Relaxed surfaces of MgZnS2 (Pna21)

Miller indices refer to the conventional cell with roughly a = 6.8 Å, b = 7.9 Å, c = 6.4 Å. A slab's termination, or an adsorbate's site, needn't be the most stable one. Unless it was free, the lattice is the bulk crystal's, which may come from another functional.

A (010) slab (8 Mg, 16 S and 8 Zn atoms), relaxed in r2SCAN:
32
Lattice="6.3644 0 0 0 6.808 0 0 0 28.1989" pbc="T T F"
S 5.654 6.26 7.107
S 2.33 3.81 7.203
Mg 3.376 5.899 7.628
Zn 0.209 4.314 7.713
Mg 6.323 0.61 9.121
Zn 3.121 2.859 9.146
S 5.49 2.91 9.176
S 2.423 0.605 9.268
S 2.408 4.019 11.097
Mg 6.311 3.996 11.218
Zn 3.153 6.256 11.184
S 5.502 6.306 11.183
S 2.308 0.504 13.079
Zn 6.326 0.534 13.104
Mg 3.131 2.804 13.098
S 5.585 2.765 13.199
S 5.585 6.169 15
S 2.308 3.908 15.12
Zn 6.326 3.938 15.095
Mg 3.131 6.208 15.101
Mg 6.311 0.592 16.981
Zn 3.153 2.852 17.015
S 5.502 2.902 17.016
S 2.408 0.615 17.102
S 2.423 4.009 18.931
S 5.49 6.314 19.023
Mg 6.323 4.014 19.078
Zn 3.121 6.263 19.053
Zn 0.209 0.91 20.486
Mg 3.376 2.495 20.571
S 2.33 0.406 20.996
S 5.654 2.856 21.092

A (110) slab (8 Mg, 16 S and 8 Zn atoms), relaxed in r2SCAN with the first 12 atoms held:
32
Lattice="6.3644 0 0 0 10.4102 0 0 0 23.7479" pbc="T T F"
Zn 3.18 2.592 10.179
S 5.536 2.654 10.173
S 2.353 8.529 10.948
Zn 6.363 8.514 11.009
Mg 3.166 6.276 11.437
S 5.62 6.306 11.382
Mg 6.348 1.844 12.331
S 2.438 1.903 12.31
S 5.62 9.948 12.733
Mg 3.166 10.007 12.712
Mg 6.348 5.575 13.606
S 2.438 5.546 13.661
S 2.526 7.943 7.098
S 5.704 5.381 7.53
Mg 0.273 7.548 7.645
Mg 3.431 5.908 7.901
S 2.549 1.167 8.451
Mg 0.245 0.989 8.841
Zn 3.119 9.376 8.83
S 5.526 9.258 8.936
S 2.353 4.745 9.728
Zn 6.348 4.806 9.671
Zn 3.159 3.323 14.09
S 5.526 3.307 14.094
Zn 3.481 7.212 14.818
S 2.35 9.193 14.887
Zn 6.303 9.172 14.912
S 5.603 7.041 15.387
Zn 0.249 2.114 15.732
Mg 3.414 0.552 16.161
S 2.372 2.679 16.157
S 5.717 0.257 16.598

A (210) slab (16 Mg, 32 S and 16 Zn atoms), relaxed in r2SCAN with the first 24 atoms held:
64
Lattice="6.3644 0 0 0 17.1593 0 0 0 26.3851" pbc="T T F"
S 5.62 16.95 11.03
Mg 3.166 16.906 11.074
S 2.353 2.043 11.283
Zn 6.363 2.01 11.337
Zn 3.18 6.54 11.892
S 5.536 6.601 11.905
S 2.353 8.731 12.101
Zn 6.363 8.793 12.113
Zn 3.18 13.323 12.669
S 5.536 13.29 12.722
Mg 6.348 15.586 12.932
S 2.438 15.541 12.976
Mg 3.166 2.923 13.409
S 5.62 2.86 13.412
S 2.438 5.243 13.719
Mg 6.348 5.18 13.721
Mg 3.166 9.677 14.199
S 5.62 9.721 14.154
S 2.353 11.973 14.408
Zn 6.363 11.94 14.461
Zn 3.18 16.47 15.017
S 5.536 16.531 15.029
S 2.353 1.502 15.225
Zn 6.363 1.564 15.238
S 5.717 0.085 7.09
S 2.518 2.639 7.412
Mg 3.443 0.459 7.56
Mg 0.254 2.124 7.849
S 5.692 6.956 7.859
S 2.372 9.345 8.111
Mg 3.391 7.226 8.344
Zn 0.264 8.834 8.648
S 5.578 13.78 8.673
Zn 6.286 15.955 8.926
S 2.338 15.966 8.962
Zn 3.463 14.007 9.256
Zn 3.165 3.368 9.5
S 5.53 3.347 9.617
Mg 6.349 5.649 9.781
S 2.452 5.59 9.872
Mg 3.153 10.155 10.239
S 5.625 10.096 10.304
Mg 6.331 12.459 10.539
S 2.435 12.487 10.612
Zn 3.144 6.029 15.847
S 5.511 6.041 15.839
S 2.442 8.289 16.08
Mg 6.338 8.337 16.099
S 5.615 12.775 16.516
Mg 3.144 12.845 16.582
S 2.435 15.188 16.828
Mg 6.328 15.096 16.887
Zn 0.279 4.52 17.083
S 5.613 2.49 17.278
Mg 3.119 2.543 17.364
S 2.388 4.828 17.646
Zn 3.414 9.621 17.693
Zn 0.231 11.167 17.848
S 5.556 9.224 18.209
S 2.373 11.469 18.418
Zn 3.457 16.45 18.475
Mg 0.242 0.85 18.791
S 5.556 15.91 19.015
S 2.527 1.163 19.266

A (120) slab (16 Mg, 32 S and 16 Zn atoms), relaxed in r2SCAN:
64
Lattice="6.3644 0 0 0 15.7296 0 0 0 25.8161" pbc="T T F"
S 2.505 4.002 7.139
S 2.39 11.704 7.147
S 2.392 15.698 7.063
S 2.519 7.877 7.206
Mg 0.234 7.906 7.703
Mg 0.256 3.934 7.751
Zn 0.298 11.791 7.814
Zn 0.329 15.681 7.805
Mg 3.111 1.941 8.252
Zn 3.081 5.915 8.285
Zn 3.081 9.83 8.298
Mg 3.104 13.728 8.261
S 5.592 1.861 8.442
S 5.491 9.923 8.408
S 5.595 13.747 8.367
S 5.485 5.919 8.476
S 2.308 1.879 10.623
S 2.297 5.864 10.551
S 2.38 9.896 10.597
Zn 6.334 1.94 10.703
Zn 6.327 5.875 10.688
Mg 6.292 9.843 10.744
S 2.393 13.775 10.67
Mg 6.301 13.78 10.742
Mg 3.112 3.895 11.739
S 5.575 3.908 11.723
Mg 3.101 7.841 11.712
Zn 3.098 11.811 11.735
Zn 3.116 0.003 11.752
S 5.467 0.075 11.794
S 5.56 7.777 11.826
S 5.446 11.812 11.888
S 2.264 11.761 13.928
S 2.378 0.067 13.99
S 2.285 7.768 14.022
Mg 6.283 0.003 14.104
S 2.393 3.935 14.093
Mg 6.294 3.948 14.077
Zn 6.298 7.84 14.064
Zn 6.28 11.762 14.081
Zn 3.145 1.969 15.128
Zn 3.152 5.903 15.113
Mg 3.119 9.793 15.074
S 5.575 9.797 15.146
Mg 3.11 13.73 15.072
S 5.49 5.964 15.194
S 5.562 13.677 15.22
S 5.48 1.98 15.265
S 2.303 1.924 17.34
S 2.41 5.983 17.374
S 2.413 9.826 17.449
S 2.308 13.65 17.408
Zn 6.263 1.928 17.531
Zn 6.263 13.743 17.518
Mg 6.293 5.902 17.564
Mg 6.286 9.845 17.555
Zn 3.511 7.891 18.011
Zn 3.48 11.782 18.002
Mg 3.438 3.91 18.065
Mg 3.416 15.667 18.114
S 5.701 15.696 18.611
S 5.687 3.842 18.677
S 5.572 11.869 18.669
S 5.574 7.875 18.753

A (100) slab (8 Mg, 16 S and 8 Zn atoms), relaxed in r2SCAN:
32
Lattice="6.3644 0 0 0 7.8755 0 0 0 25.7594" pbc="T T F"
S 5.708 6.849 7.084
S 5.57 3.009 7.175
Mg 3.442 6.867 7.638
Zn 3.472 2.972 7.83
Zn 6.264 4.938 8.235
Mg 6.293 0.981 8.29
S 2.31 4.863 8.346
S 2.413 1.035 8.439
S 5.568 4.979 10.542
S 5.483 0.93 10.647
Zn 3.146 0.977 10.703
Mg 3.117 4.917 10.677
Mg 6.284 2.968 11.734
S 2.278 6.949 11.722
Zn 6.288 6.881 11.695
S 2.379 2.887 11.822
S 5.561 6.825 13.937
S 5.46 3.011 14.037
Mg 3.102 6.905 14.025
Zn 3.106 2.943 14.064
Mg 6.299 0.979 15.082
S 2.301 4.868 15.112
Zn 6.328 4.915 15.057
S 2.386 1.041 15.217
S 5.595 4.973 17.32
S 5.492 0.925 17.413
Zn 3.082 1.001 17.524
Mg 3.111 4.919 17.47
Zn 0.29 6.909 17.929
Mg 0.26 2.929 18.121
S 2.388 6.947 18.585
S 2.525 2.912 18.675

A (010) slab (8 Mg, 16 S and 8 Zn atoms), relaxed in r2SCAN:
32
Lattice="6.3644 0 0 0 6.808 0 0 0 28.1935" pbc="T T F"
S 2.346 0.44 7.114
S 5.666 2.876 7.192
Mg 3.354 2.52 7.595
Zn 0.241 0.896 7.708
Zn 6.32 3.959 9.122
Mg 3.119 6.212 9.152
S 5.593 6.213 9.157
S 2.315 3.911 9.271
S 5.496 2.904 11.084
S 2.409 0.619 11.196
Mg 6.309 0.596 11.189
Zn 3.15 2.857 11.195
S 2.403 4.029 13.076
Mg 6.31 3.995 13.113
Zn 3.138 6.265 13.094
S 5.481 6.291 13.189
S 2.299 0.517 15.004
Zn 6.32 0.543 15.099
Mg 3.128 2.813 15.08
S 5.585 2.779 15.118
Zn 6.332 3.951 16.998
Mg 3.126 6.212 17.004
S 5.591 6.189 16.998
S 2.314 3.904 17.109
S 5.497 2.897 18.922
S 2.411 0.595 19.037
Mg 6.301 0.596 19.042
Zn 3.138 2.849 19.071
Zn 3.423 5.912 20.485
Mg 0.172 4.288 20.599
S 2.484 3.932 21.002
S 5.528 6.368 21.079

A (210) slab (16 Mg, 32 S and 16 Zn atoms), relaxed in r2SCAN with the first 27 atoms held:
64
Lattice="6.3644 0 0 0 17.1593 0 0 0 27.9021" pbc="T T F"
S 2.353 1.502 11.356
Zn 6.363 1.564 11.368
Zn 3.18 6.094 11.924
S 5.536 6.061 11.977
S 2.438 8.312 12.231
Mg 6.348 8.357 12.187
S 5.62 12.79 12.666
Mg 3.166 12.853 12.664
Mg 6.348 15.11 12.976
S 2.438 15.173 12.974
S 5.62 2.492 13.409
Mg 3.166 2.447 13.453
S 2.353 4.744 13.663
Zn 6.363 4.711 13.716
Zn 3.18 9.241 14.272
S 5.536 9.302 14.284
S 2.353 11.432 14.48
Zn 6.363 11.494 14.493
Zn 3.18 16.024 15.048
S 5.536 15.991 15.102
Mg 6.348 1.128 15.311
S 2.438 1.083 15.355
Mg 3.166 5.624 15.789
S 5.62 5.561 15.791
S 2.438 7.944 16.098
Mg 6.348 7.881 16.1
S 5.62 12.422 16.534
S 5.741 16.862 7.14
S 2.42 2.134 7.408
Mg 3.47 0.041 7.671
Zn 0.334 1.559 7.92
S 5.6 13.183 8.772
Mg 6.339 15.461 9.029
S 2.461 15.543 9.151
Zn 3.5 13.52 9.33
S 5.633 2.852 9.539
Mg 3.143 3.048 9.53
S 2.543 5.369 9.821
Mg 0.269 4.952 10.17
S 5.726 9.647 10.24
Zn 6.284 11.864 10.541
S 2.335 11.971 10.53
Mg 3.434 9.83 10.654
S 5.545 16.534 11.144
Zn 3.2 16.5 11.205
Mg 3.165 12.444 16.533
Zn 0.008 14.622 16.791
S 2.355 14.719 16.799
Zn 0.31 4.044 17.129
S 5.524 2.098 17.405
Zn 3.107 2.075 17.453
S 2.429 4.273 17.664
Zn 3.518 9.122 17.74
S 5.6 8.646 18.26
Mg 6.325 10.929 18.445
S 2.456 11.028 18.431
Mg 0.285 0.532 18.846
S 5.648 15.492 18.883
Mg 3.165 15.663 18.963
S 2.558 0.802 19.291
Zn 3.491 12.366 20.028
Zn 0.304 13.858 20.167
S 5.615 11.93 20.538
S 2.429 14.19 20.756

A (010) slab (12 Mg, 24 S and 12 Zn atoms), relaxed in r2SCAN with the first 22 atoms held:
48
Lattice="6.3644 0 0 0 6.808 0 0 0 36.0744" pbc="T T F"
Zn 6.363 0.548 13.121
Mg 3.166 2.813 13.105
S 5.62 2.79 13.163
S 5.62 6.194 15.035
S 2.353 3.916 15.13
Zn 6.363 3.952 15.078
Mg 3.166 6.217 15.094
Mg 6.348 0.591 17.043
S 5.536 2.892 17.007
S 2.438 0.614 17.101
Zn 3.18 2.856 17.059
S 2.438 4.018 18.973
Mg 6.348 3.995 19.032
Zn 3.18 6.26 19.016
S 5.536 6.295 19.067
S 2.353 0.512 20.945
Zn 6.363 0.548 20.996
Mg 3.166 2.813 20.98
S 5.62 2.79 21.039
S 5.62 6.194 22.911
Zn 6.363 3.952 22.954
Mg 3.166 6.217 22.97
S 5.694 6.283 7.105
S 2.372 3.829 7.196
Mg 3.414 5.92 7.621
Zn 0.246 4.33 7.693
Mg 6.363 0.631 9.123
Zn 3.16 2.877 9.141
S 5.529 2.93 9.159
S 2.463 0.622 9.266
S 2.449 4.032 11.096
Mg 6.354 4.022 11.195
Zn 3.192 6.27 11.181
S 5.541 6.329 11.189
S 2.343 0.515 13.079
S 2.343 3.919 22.996
Mg 6.354 0.618 24.88
Zn 3.192 2.866 24.893
S 5.541 2.925 24.886
S 2.449 0.628 24.978
S 2.463 4.026 26.808
Zn 3.16 6.281 26.934
S 5.529 6.334 26.915
Mg 6.363 4.035 26.951
Zn 0.246 0.926 28.382
Mg 3.414 2.516 28.454
S 2.372 0.425 28.879
S 5.694 2.879 28.969

A (110) slab (12 Mg, 24 S and 12 Zn atoms), relaxed in r2SCAN with the first 24 atoms held:
48
Lattice="6.3644 0 0 0 10.4102 0 0 0 29.0022" pbc="T T F"
S 2.438 1.093 11.108
Mg 6.348 1.123 11.052
Zn 3.18 9.295 11.481
S 5.536 9.28 11.541
S 2.353 4.745 12.317
Zn 6.363 4.807 12.31
Zn 3.18 2.592 12.776
S 5.536 2.654 12.769
S 2.353 8.529 13.545
Zn 6.363 8.514 13.606
Mg 3.166 6.276 14.034
S 5.62 6.306 13.979
Mg 6.348 1.844 14.928
S 2.438 1.903 14.907
S 5.62 9.948 15.329
Mg 3.166 10.007 15.308
Mg 6.348 5.575 16.202
S 2.438 5.546 16.258
Zn 3.18 3.337 16.631
S 5.536 3.322 16.692
S 2.353 9.197 17.467
Zn 6.363 9.259 17.461
Zn 3.18 7.044 17.926
S 5.536 7.106 17.92
S 2.405 0.35 7.114
S 5.568 8.553 7.58
Zn 0.273 0.101 7.705
Zn 3.427 9.013 8.05
S 2.396 4.152 8.281
Mg 3.115 1.922 8.823
S 5.612 1.865 8.824
Zn 0.313 3.889 8.939
Mg 6.345 7.794 9.74
S 2.449 7.855 9.785
Mg 3.152 5.503 10.107
S 5.62 5.482 10.193
S 2.334 2.58 18.67
Zn 6.332 2.63 18.797
S 5.636 0.372 19.092
Mg 3.174 0.339 19.197
Mg 3.422 4.187 20.067
Mg 6.301 6.216 20.138
S 2.428 6.382 20.061
S 5.69 3.917 20.576
Mg 0.22 9.662 21.022
Zn 3.481 8.085 21.247
S 2.513 10.093 21.426
S 5.574 7.715 21.896

A (120) slab (24 Mg, 48 S and 24 Zn atoms), relaxed in r2SCAN with the first 32 atoms held:
96
Lattice="6.3644 0 0 0 15.7296 0 0 0 32.6334" pbc="T T F"
S 2.438 0.052 14.026
Mg 6.348 3.945 14.047
Zn 6.363 7.839 14.03
S 2.353 11.76 13.977
Zn 6.363 11.765 14.04
Mg 6.348 0.003 14.065
S 2.438 3.936 14.109
S 2.353 7.782 14.056
S 5.62 9.801 15.115
Zn 3.18 1.971 15.185
S 5.536 1.976 15.248
Zn 3.18 5.898 15.195
S 5.536 5.955 15.168
Mg 3.166 9.791 15.178
Mg 3.166 13.734 15.16
S 5.62 13.685 15.199
S 2.353 1.924 17.386
Zn 6.363 1.929 17.448
S 2.438 5.945 17.434
Zn 6.363 13.732 17.438
Mg 6.348 5.896 17.474
S 2.438 9.829 17.518
Mg 6.348 9.839 17.456
S 2.353 13.675 17.465
S 5.62 15.694 18.524
S 5.62 3.848 18.608
Mg 3.166 3.898 18.569
Zn 3.18 7.864 18.594
Zn 3.18 11.791 18.604
S 5.536 11.848 18.577
Mg 3.166 15.684 18.586
S 5.536 7.87 18.656
S 2.458 15.697 7.078
S 2.563 4.003 7.151
S 2.581 7.882 7.222
S 2.456 11.706 7.163
Mg 0.307 3.935 7.733
Mg 0.292 7.907 7.702
Zn 0.361 11.793 7.819
Zn 0.391 15.684 7.804
Mg 3.167 1.944 8.268
Zn 3.138 5.916 8.298
Zn 3.141 9.833 8.318
Mg 3.163 13.729 8.283
S 5.65 1.862 8.433
S 5.553 9.925 8.407
S 5.656 13.749 8.363
S 5.544 5.92 8.469
S 2.363 1.877 10.639
S 2.358 5.87 10.566
S 2.446 9.9 10.619
Zn 0.027 1.942 10.69
Zn 0.025 5.874 10.678
Mg 6.36 9.844 10.739
Mg 0.001 13.785 10.733
S 2.455 13.771 10.694
S 5.623 3.908 11.705
Mg 3.156 7.845 11.745
Zn 3.16 0.001 11.785
S 5.516 0.077 11.778
Mg 3.158 3.897 11.759
S 5.618 7.776 11.81
Zn 3.156 11.811 11.776
S 5.512 11.816 11.874
Zn 6.343 3.899 20.848
S 2.33 7.814 20.759
S 2.436 11.853 20.823
Mg 6.34 0.003 20.875
S 2.334 3.823 20.856
Zn 6.339 7.819 20.857
Mg 6.338 11.785 20.888
S 2.441 15.722 20.928
Zn 3.209 1.958 21.943
Mg 3.183 5.845 21.901
S 5.637 5.858 21.939
Mg 3.178 9.786 21.894
S 5.545 2.024 21.994
S 5.629 9.73 22.014
Zn 3.207 13.756 21.955
S 5.54 13.759 22.068
S 2.468 2.038 24.201
S 2.371 9.705 24.226
S 2.361 13.71 24.164
S 2.474 5.881 24.27
Zn 6.323 9.797 24.315
Zn 6.32 13.713 24.336
Mg 6.349 1.956 24.366
Mg 6.345 5.901 24.35
Zn 3.573 3.946 24.829
Zn 3.543 7.837 24.815
Mg 3.474 11.723 24.932
Mg 3.49 15.695 24.9
S 5.763 11.748 25.412
S 5.638 7.924 25.47
S 5.745 15.626 25.483
S 5.64 3.932 25.555

A (100) slab (12 Mg, 24 S and 12 Zn atoms), relaxed in r2SCAN with the first 16 atoms held:
48
Lattice="6.3644 0 0 0 7.8755 0 0 0 32.5674" pbc="T T F"
Zn 3.18 2.948 14.033
S 5.62 6.843 13.968
Mg 3.166 6.901 13.991
S 5.536 2.999 14.069
S 2.353 4.876 15.094
Zn 6.363 4.928 15.13
S 2.438 1.033 15.195
Mg 6.348 0.974 15.173
Zn 3.18 0.99 17.437
Mg 3.166 4.912 17.395
S 5.62 4.971 17.372
S 5.536 0.939 17.473
S 2.353 6.937 18.498
Zn 6.363 6.885 18.534
S 2.438 2.905 18.599
Mg 6.348 2.964 18.577
S 5.76 6.851 7.099
S 5.626 3.013 7.184
Mg 3.49 6.87 7.631
Zn 3.523 2.975 7.82
Mg 6.347 0.985 8.299
S 2.362 4.865 8.342
Zn 6.314 4.94 8.251
S 2.467 1.038 8.435
S 5.624 4.977 10.564
S 5.541 0.931 10.658
Zn 3.206 0.981 10.696
Mg 3.173 4.916 10.669
S 2.33 6.95 11.706
Zn 6.337 6.882 11.723
S 2.434 2.888 11.813
Mg 6.335 2.964 11.762
Zn 3.155 2.944 20.845
S 5.616 6.826 20.754
Mg 3.152 6.901 20.806
S 5.512 3.012 20.862
Mg 6.355 0.979 21.898
Zn 0.024 4.919 21.871
S 2.359 4.869 21.909
S 2.442 1.04 22.004
S 5.649 4.976 24.133
S 5.544 0.928 24.225
Zn 3.132 1.002 24.316
Mg 3.165 4.923 24.268
Zn 0.34 6.913 24.748
Mg 0.308 2.932 24.937
S 2.444 6.951 25.384
S 2.578 2.913 25.469

A (210) slab (24 Mg, 48 S and 24 Zn atoms), relaxed in r2SCAN with the first 32 atoms held:
96
Lattice="6.3644 0 0 0 17.1593 0 0 0 32.6343" pbc="T T F"
Mg 3.166 2.923 13.409
S 5.62 2.86 13.412
S 2.438 5.243 13.719
Mg 6.348 5.18 13.721
Mg 3.166 9.677 14.199
S 5.62 9.721 14.154
S 2.353 11.973 14.408
Zn 6.363 11.94 14.461
Zn 3.18 16.47 15.017
S 5.536 16.531 15.029
S 2.353 1.502 15.225
Zn 6.363 1.564 15.238
Zn 3.18 6.094 15.793
S 5.536 6.061 15.847
S 2.438 8.312 16.1
Mg 6.348 8.357 16.056
S 5.62 12.79 16.536
Mg 3.166 12.853 16.534
Mg 6.348 15.11 16.845
S 2.438 15.173 16.843
Mg 3.166 2.447 17.323
S 5.62 2.492 17.279
S 2.353 4.744 17.533
Zn 6.363 4.711 17.586
Zn 3.18 9.241 18.141
S 5.536 9.302 18.154
S 2.353 11.432 18.35
Zn 6.363 11.494 18.363
Zn 3.18 16.024 18.918
S 5.536 15.991 18.971
S 2.438 1.083 19.225
Mg 6.348 1.128 19.181
S 5.726 0.085 7.095
S 2.525 2.637 7.421
Mg 3.458 0.46 7.599
Mg 0.264 2.119 7.87
S 5.701 6.952 7.872
S 2.38 9.348 8.121
Mg 3.401 7.229 8.361
Zn 0.275 8.829 8.664
S 5.583 13.773 8.672
Zn 6.306 15.943 8.916
S 2.353 15.982 9.018
Zn 3.478 14.02 9.288
Zn 3.175 3.38 9.501
S 5.536 3.336 9.642
Mg 6.357 5.64 9.789
S 2.46 5.596 9.891
Mg 3.164 10.169 10.241
S 5.635 10.09 10.321
Mg 6.349 12.45 10.53
S 2.449 12.496 10.641
S 5.624 16.936 11.018
Mg 3.165 16.935 11.147
S 2.341 2.061 11.286
Zn 6.356 1.982 11.375
Zn 3.191 6.544 11.922
S 5.54 6.61 11.908
S 2.358 8.733 12.094
Zn 0.008 8.791 12.143
Zn 3.204 13.316 12.718
S 5.543 13.27 12.718
Mg 6.341 15.575 12.928
S 2.44 15.523 13.004
S 5.631 5.547 19.652
Mg 3.167 5.627 19.662
Mg 0.007 7.875 19.92
S 2.457 7.956 19.972
Mg 3.188 12.389 20.416
S 5.651 12.407 20.407
Zn 0.018 14.628 20.662
S 2.366 14.689 20.657
Zn 3.185 2.033 21.232
S 5.537 2.059 21.284
Zn 0.019 4.224 21.435
S 2.366 4.216 21.494
Zn 3.175 8.741 22.1
S 5.539 8.729 22.054
S 2.474 11.001 22.309
Mg 0.006 11.018 22.35
S 5.635 15.465 22.735
Mg 3.167 15.56 22.83
Mg 6.346 0.621 23.137
S 2.451 0.742 23.058
Zn 0.302 7.207 23.304
S 5.637 5.177 23.488
Mg 3.149 5.255 23.628
S 2.405 7.538 23.89
Zn 3.441 12.33 23.926
Zn 0.255 13.869 24.075
S 5.58 11.926 24.447
Zn 3.473 1.995 24.712
S 2.394 14.174 24.656
Mg 0.264 3.549 25.016
S 5.572 1.452 25.255
S 2.545 3.864 25.515

A (320) slab (36 Mg, 72 S and 36 Zn atoms), relaxed in r2SCAN with the first 48 atoms held:
144
Lattice="6.3644 0 0 0 27.2692 0 0 0 30.1902" pbc="T T F"
Mg 3.166 0.537 13.114
S 5.62 0.576 13.065
S 2.353 2.842 13.059
Zn 6.363 2.815 13.115
Zn 3.18 7.379 13.148
S 2.353 9.58 13.104
Zn 6.363 9.643 13.11
Zn 3.18 14.206 13.142
Mg 6.348 16.485 13.144
S 5.62 20.944 13.113
Mg 3.166 21.006 13.103
S 2.438 23.347 13.145
S 5.536 7.442 13.154
S 5.536 14.18 13.199
S 2.438 16.445 13.193
Mg 6.348 23.284 13.154
S 5.62 10.799 15.031
S 2.353 13.065 15.025
S 5.62 3.898 15.079
Mg 3.166 3.96 15.07
Mg 6.348 6.238 15.121
S 2.438 6.3 15.111
Mg 3.166 10.76 15.08
Zn 6.363 13.038 15.082
Zn 3.18 17.602 15.114
S 5.536 17.664 15.12
S 2.353 19.803 15.07
Zn 6.363 19.865 15.076
Zn 3.18 24.429 15.109
Mg 6.348 26.708 15.11
S 5.536 24.402 15.165
S 2.438 26.668 15.159
S 2.353 2.757 17.037
Zn 6.363 2.819 17.042
S 5.62 14.121 17.045
Mg 3.166 14.183 17.036
Mg 3.166 20.982 17.046
S 5.62 21.022 16.997
S 2.353 23.288 16.991
Zn 6.363 23.261 17.048
Zn 3.18 0.556 17.081
S 5.536 0.618 17.086
Zn 3.18 7.383 17.075
S 5.536 7.356 17.132
S 2.438 9.622 17.126
Mg 6.348 9.661 17.077
S 2.438 16.523 17.077
Mg 6.348 16.461 17.087
S 5.716 17.453 7.138
S 5.694 24.356 7.134
S 2.375 26.771 7.115
S 5.569 3.991 7.202
S 2.393 6.249 7.153
S 5.57 10.693 7.218
S 2.534 13.158 7.217
S 2.522 20.036 7.177
Mg 0.224 12.794 7.627
Mg 3.435 17.882 7.586
Mg 3.397 24.694 7.595
Zn 3.428 4.358 7.745
Zn 0.252 5.907 7.708
Zn 3.447 11.173 7.731
Mg 0.256 19.575 7.664
Zn 0.267 26.314 7.7
Mg 3.152 0.571 9.126
Mg 3.178 7.408 9.125
S 2.363 9.721 9.142
Zn 6.362 9.659 9.12
Zn 0.008 16.47 9.119
S 5.623 0.472 9.215
Mg 6.344 2.823 9.174
S 5.649 7.41 9.168
Zn 3.198 14.212 9.168
S 5.563 14.264 9.244
S 2.376 16.414 9.187
Zn 3.173 21.002 9.168
Mg 6.355 23.279 9.191
S 2.447 2.924 9.261
S 5.536 20.972 9.303
S 2.457 23.247 9.304
S 5.644 10.711 11.142
S 5.639 17.615 11.085
S 2.354 19.887 11.09
S 2.355 26.62 11.134
S 5.546 3.941 11.234
Zn 3.197 4.002 11.221
S 2.468 6.242 11.218
Mg 0.005 6.254 11.212
Mg 3.186 10.8 11.18
Mg 0.006 13.058 11.223
S 2.464 13.15 11.171
Mg 3.182 17.584 11.179
Zn 0.008 19.846 11.187
Zn 3.189 24.429 11.209
S 5.537 24.485 11.186
Zn 0.007 26.677 11.18
Mg 3.187 3.944 18.978
S 5.65 3.956 18.972
Zn 0.015 6.196 18.969
S 2.364 6.257 18.956
Zn 3.189 10.79 19.011
Zn 0.007 13.038 18.981
S 2.355 12.982 19.004
Zn 3.19 17.621 19.003
Mg 0 19.884 19.011
S 5.646 24.317 19.019
Mg 3.188 24.409 18.967
Mg 0.004 26.667 19.01
S 2.462 26.757 19.048
S 5.537 10.847 19.056
S 5.536 17.581 19.1
S 2.457 19.853 19.106
S 5.63 7.274 20.929
S 5.639 14.22 20.886
S 2.354 16.495 20.887
S 2.381 23.204 20.946
S 5.545 0.477 21.048
S 2.467 2.788 21.022
Mg 3.161 7.375 21.016
S 2.441 9.726 20.975
Mg 3.172 14.188 20.999
Zn 6.355 16.465 21.022
S 5.558 21.053 21.003
Zn 0.016 23.255 21.022
Zn 3.18 0.539 21.071
Mg 6.361 2.79 21.066
Mg 6.334 9.627 21.064
Zn 3.19 20.998 21.071
Zn 0.245 5.84 22.445
Zn 3.434 4.291 22.482
Zn 3.449 11.153 22.49
Mg 3.438 17.892 22.526
Zn 0.265 26.294 22.459
Mg 0.214 12.774 22.595
Mg 0.253 19.585 22.604
Mg 3.406 24.673 22.563
S 5.576 3.949 23.037
S 2.387 6.207 22.988
S 5.704 17.431 23.013
S 5.716 24.309 22.973
S 2.388 26.774 22.973
S 5.557 10.696 23.076
S 2.512 13.111 23.056
S 2.533 20.014 23.052

A (010) slab (12 Mg, 24 S and 12 Zn atoms), relaxed in r2SCAN with the first 22 atoms held:
48
Lattice="6.3644 0 0 0 6.808 0 0 0 36.069" pbc="T T F"
Mg 6.348 3.995 13.123
Zn 3.18 6.26 13.107
S 5.536 6.295 13.158
S 2.353 0.512 15.035
Zn 6.363 0.548 15.087
Mg 3.166 2.813 15.071
S 5.62 2.79 15.13
Zn 6.363 3.952 17.044
S 5.62 6.194 17.002
S 2.353 3.916 17.096
Mg 3.166 6.217 17.06
Mg 6.348 0.591 19.009
Zn 3.18 2.856 19.025
S 5.536 2.892 18.973
S 2.438 0.614 19.067
S 2.438 4.018 20.939
Mg 6.348 3.995 20.998
Zn 3.18 6.26 20.982
S 5.536 6.295 21.034
S 2.353 0.512 22.911
Mg 3.166 2.813 22.946
Zn 6.363 0.548 22.962
S 2.398 0.448 7.115
S 5.716 2.885 7.183
Mg 3.404 2.532 7.585
Zn 0.286 0.9 7.689
Zn 0.005 3.966 9.117
S 5.642 6.22 9.142
Mg 3.167 6.218 9.154
S 2.364 3.916 9.267
S 5.543 2.915 11.08
S 2.459 0.621 11.203
Mg 6.36 0.608 11.168
Zn 3.198 2.86 11.19
S 2.443 4.029 13.072
S 5.625 2.779 22.997
Zn 0.016 3.948 24.879
Mg 3.178 6.199 24.901
S 5.641 6.187 24.866
S 2.361 3.893 24.989
S 5.546 2.892 26.802
S 2.46 0.588 26.927
Mg 6.349 0.59 26.915
Zn 3.187 2.842 26.952
Zn 3.468 5.908 28.38
Mg 0.222 4.276 28.484
S 2.534 3.923 28.886
S 5.581 6.36 28.954
